Relaxed point defects in InMgPO5 (Pnnm)

Each is one defect in a periodic cell, named by the atoms that it adds and removes. Nearby atoms may have rearranged, and its site needn't be the most stable one. Unless it was free, the lattice is the bulk crystal's, which may come from another functional.

One interstitial H atom (HIn8Mg8O40P8, charge +1), loosely relaxed in r2SCAN+rVV10:
65
Lattice="-8.0983 0 6.1981 8.0983 0 6.1981 0 8.3676 6.1981" pbc="T T T"
O -3.049 0.847 3.096
Mg 2.952 1.054 3.099
O -0.619 1.25 3.096
P -2.022 1.994 3.098
O -2.109 2.85 4.373
O 1.946 1.308 4.897
O -0.805 1.149 6.209
P 2.028 2.156 6.182
O -4.679 2.93 6.233
O 3.422 2.929 6.165
Mg -1.058 3.014 6.168
O 0.989 3.29 6.172
O -0.967 5.044 6.184
Mg 1.082 5.32 6.22
P -1.988 6.197 6.176
O 0.859 7.191 6.194
O -6.149 1.305 7.499
O 1.966 1.298 7.453
O -1.917 7.034 7.467
In -0.001 8.336 7.641
In -3.982 4.215 7.795
In 4.058 4.163 7.863
O -2.172 2.865 8.025
O 5.99 2.853 8.022
O 2.12 5.453 8.024
O -3.143 0.905 9.298
Mg 3.013 1.123 9.298
O -0.686 1.237 9.299
P -2.06 1.997 9.298
O 3.225 2.992 9.297
O -5.043 3.053 9.301
H -5.936 3.436 9.322
O -3.206 5.299 9.297
O 4.911 5.32 9.297
P 2.04 6.311 9.298
O 0.658 7.087 9.295
Mg -2.942 7.192 9.298
Mg 5.135 7.192 9.298
O 3.09 7.438 9.299
O -2.168 2.864 10.572
O -5.958 5.426 10.555
O 2.118 5.452 10.57
In 4.06 4.16 10.732
In -3.971 4.212 10.801
In -0.004 8.339 10.944
O 1.964 1.302 11.14
O -1.919 7.037 11.129
O 6.2 7.062 11.107
O -0.806 1.151 12.388
P 2.026 2.156 12.414
Mg -1.056 3.015 12.43
O 0.989 3.293 12.429
O -0.969 5.046 12.407
Mg 1.081 5.322 12.372
O -3.397 5.462 12.433
O 4.704 5.46 12.36
P -1.991 6.198 12.419
O 0.852 7.193 12.396
O -1.897 7.062 13.685
In 0.033 8.355 13.851
O 2.145 5.435 14.234
P 2.065 6.327 15.497
O 0.683 7.09 15.498
O 3.113 7.448 15.501
In 0.032 8.355 17.148

One interstitial H atom (HIn8Mg8O40P8, charge -1), loosely relaxed in r2SCAN+rVV10:
65
Lattice="-8.0983 0 6.1981 8.0983 0 6.1981 0 8.3676 6.1981" pbc="T T T"
In 0.193 0.04 1.566
H 1.171 0.468 3.097
Mg 2.891 1.124 3.098
O -0.814 1.284 3.1
O -2.198 2.893 4.386
In 0.191 0.039 4.631
O 2.096 1.33 5.052
O -0.743 1.158 6.107
O -4.683 3.014 6.129
Mg -1.076 3.014 6.16
O 0.974 3.324 6.209
O -0.976 5.072 6.2
Mg 1.078 5.339 6.227
P -1.996 6.232 6.234
O 0.868 7.213 6.236
P 2.046 2.219 6.275
O 3.416 3.012 6.265
O -5.998 1.329 7.343
O -1.891 7.08 7.502
In -0.007 0 7.597
O 1.904 1.38 7.558
In -4.074 4.187 7.846
In 4.105 4.248 7.858
O -2.141 2.831 8.017
O 5.901 2.895 8.012
O 2.175 5.365 8.002
O -3.153 0.864 9.297
O 4.904 0.892 9.298
O -0.711 1.192 9.298
Mg 2.937 1.197 9.297
P -2.084 1.976 9.298
P 5.94 2.03 9.298
O -4.895 3.013 9.296
O 3.291 3.057 9.297
O -3.233 5.346 9.297
O 5.01 5.368 9.296
P 1.982 6.193 9.298
O 0.509 6.658 9.299
Mg -2.953 7.232 9.296
Mg 5.087 7.235 9.297
O 2.997 7.366 9.299
O -2.143 2.829 10.58
O 2.175 5.364 10.593
O -6.005 5.492 10.567
In -4.074 4.186 10.747
In 4.107 4.248 10.735
In -0.007 0 10.998
O 1.901 1.384 11.035
O -1.891 7.079 11.09
O 6.171 7.093 11.152
P 2.046 2.22 12.32
Mg -1.076 3.014 12.437
O 0.974 3.324 12.391
O -0.976 5.071 12.392
Mg 1.077 5.34 12.367
O -3.397 5.49 12.362
O 4.702 5.491 12.429
P -1.996 6.232 12.358
O 0.868 7.214 12.358
O -0.742 1.158 12.488
O -1.927 7.093 13.638
O 2.094 5.496 14.223
P 2.019 6.362 15.495
O 0.632 7.13 15.495
O 3.064 7.487 15.496
